Relaxed structures from a DFT study of NH adsorbed on Mo(110)

They can include metastable forms and reference structures, such as a clean host or a free molecule. Learned potentials proposed many of the starting structures, and made any amorphous part.

A slab (HMo64N), relaxed in rev-vdW-DF2 with the first 32 atoms held:
66
Lattice="10.9074 0 0 -3.6358 10.2836 0 0 0 22.5" pbc="T T F"
Mo 0 0 6
Mo 2.727 0 6
Mo 5.454 0 6
Mo 8.181 0 6
Mo -0.909 2.571 6
Mo 1.818 2.571 6
Mo 4.545 2.571 6
Mo 7.272 2.571 6
Mo -1.818 5.142 6
Mo 0.909 5.142 6
Mo 3.636 5.142 6
Mo 6.363 5.142 6
Mo -2.727 7.713 6
Mo 0 7.713 6
Mo 2.727 7.713 6
Mo 5.454 7.713 6
Mo 0.909 1.285 8.226
Mo 3.636 1.285 8.226
Mo 6.363 1.285 8.226
Mo 9.089 1.285 8.226
Mo 0 3.856 8.226
Mo 2.727 3.856 8.226
Mo 5.454 3.856 8.226
Mo 8.181 3.856 8.226
Mo -0.909 6.427 8.226
Mo 1.818 6.427 8.226
Mo 4.545 6.427 8.226
Mo 7.272 6.427 8.226
Mo -1.818 8.998 8.226
Mo 0.909 8.998 8.226
Mo 3.636 8.998 8.226
Mo 6.363 8.998 8.226
Mo -0.909 2.571 10.448
Mo 0.932 5.173 10.422
Mo 4.523 10.252 10.422
Mo 2.707 0.014 10.473
Mo 5.441 0.001 10.463
Mo 10.891 0.006 10.478
Mo 1.807 2.585 10.478
Mo 4.545 2.571 10.464
Mo 7.283 2.558 10.478
Mo -1.801 5.136 10.478
Mo 3.649 5.141 10.462
Mo 6.382 5.128 10.473
Mo -2.727 7.713 10.464
Mo -0.005 7.725 10.463
Mo 2.727 7.713 10.457
Mo 5.459 7.701 10.462
Mo 9.008 1.169 12.635
Mo 0.847 1.329 12.65
Mo 3.605 1.298 12.6
Mo 6.344 1.28 12.601
Mo 5.485 3.844 12.6
Mo 8.243 3.812 12.649
Mo 2.746 3.862 12.602
Mo 0.082 3.972 12.634
Mo -0.91 6.447 12.601
Mo 1.823 6.433 12.591
Mo 4.554 6.42 12.602
Mo 7.294 6.402 12.6
Mo -1.84 9.023 12.6
Mo 0.9 9.005 12.602
Mo 3.632 8.992 12.591
Mo 6.364 8.979 12.602
N 9.989 2.577 13.785
H 9.989 2.577 14.814

A slab (HMo64N), relaxed in rev-vdW-DF2 with the first 32 atoms held:
66
Lattice="10.9074 0 0 -3.6358 10.2836 0 0 0 22.5" pbc="T T F"
Mo 0 0 6
Mo 2.727 0 6
Mo 5.454 0 6
Mo 8.181 0 6
Mo -0.909 2.571 6
Mo 1.818 2.571 6
Mo 4.545 2.571 6
Mo 7.272 2.571 6
Mo -1.818 5.142 6
Mo 0.909 5.142 6
Mo 3.636 5.142 6
Mo 6.363 5.142 6
Mo -2.727 7.713 6
Mo 0 7.713 6
Mo 2.727 7.713 6
Mo 5.454 7.713 6
Mo 0.909 1.285 8.226
Mo 3.636 1.285 8.226
Mo 6.363 1.285 8.226
Mo 9.089 1.285 8.226
Mo 0 3.856 8.226
Mo 2.727 3.856 8.226
Mo 5.454 3.856 8.226
Mo 8.181 3.856 8.226
Mo -0.909 6.427 8.226
Mo 1.818 6.427 8.226
Mo 4.545 6.427 8.226
Mo 7.272 6.427 8.226
Mo -1.818 8.998 8.226
Mo 0.909 8.998 8.226
Mo 3.636 8.998 8.226
Mo 6.363 8.998 8.226
Mo 7.293 2.581 10.433
Mo -0.002 7.689 10.433
Mo 0 0.001 10.462
Mo 5.451 0.002 10.483
Mo 8.179 0.009 10.474
Mo -0.904 2.572 10.459
Mo 1.817 2.572 10.454
Mo 4.556 2.568 10.476
Mo -1.817 5.141 10.463
Mo 0.909 5.136 10.459
Mo 3.635 5.141 10.462
Mo 6.364 5.143 10.464
Mo 2.718 7.711 10.474
Mo 5.449 7.716 10.458
Mo 8.179 7.711 10.464
Mo -0.902 10.274 10.476
Mo 0.916 1.28 12.6
Mo 3.579 1.326 12.643
Mo 9.06 1.284 12.606
Mo 8.181 3.832 12.596
Mo 0.008 3.85 12.596
Mo 2.734 3.852 12.6
Mo 5.467 3.859 12.584
Mo -0.886 6.435 12.596
Mo 4.539 6.424 12.611
Mo 7.276 6.424 12.591
Mo 1.81 6.456 12.606
Mo 3.729 8.933 12.61
Mo -1.816 8.985 12.584
Mo 6.364 9.004 12.611
Mo 6.38 1.288 12.668
Mo 0.912 8.981 12.668
N 4.995 0.325 13.884
H 5.041 0.293 14.91
